Relaxed crystal structures

Li2BeF4 (P63), relaxed in r2SCAN:
{"group": "P6_3", "cell": {"a": 4.958, "c": 9.136}, "sites": [["Li", "2a", 0, 0, 0.245], ["Li", "2b", "1/3", "2/3", 0.1287], ["Be", "2b", "1/3", "2/3", 0.7686], ["F", "2b", "1/3", "2/3", 0.9338], ["F", "6c", 0.0354, 0.3724, 0.7092]]}

NaLiBeF4 (P63), relaxed in r2SCAN:
{"group": "P6_3", "cell": {"a": 4.898, "c": 8.188}, "sites": [["Na", "2a", 0, 0, 0.94], ["Li", "2b", "1/3", "2/3", 0.1123], ["Be", "2b", "1/3", "2/3", 0.708], ["F", "2b", "1/3", "2/3", 0.8949], ["F", "6c", 0.0461, 0.355, 0.6497]]}
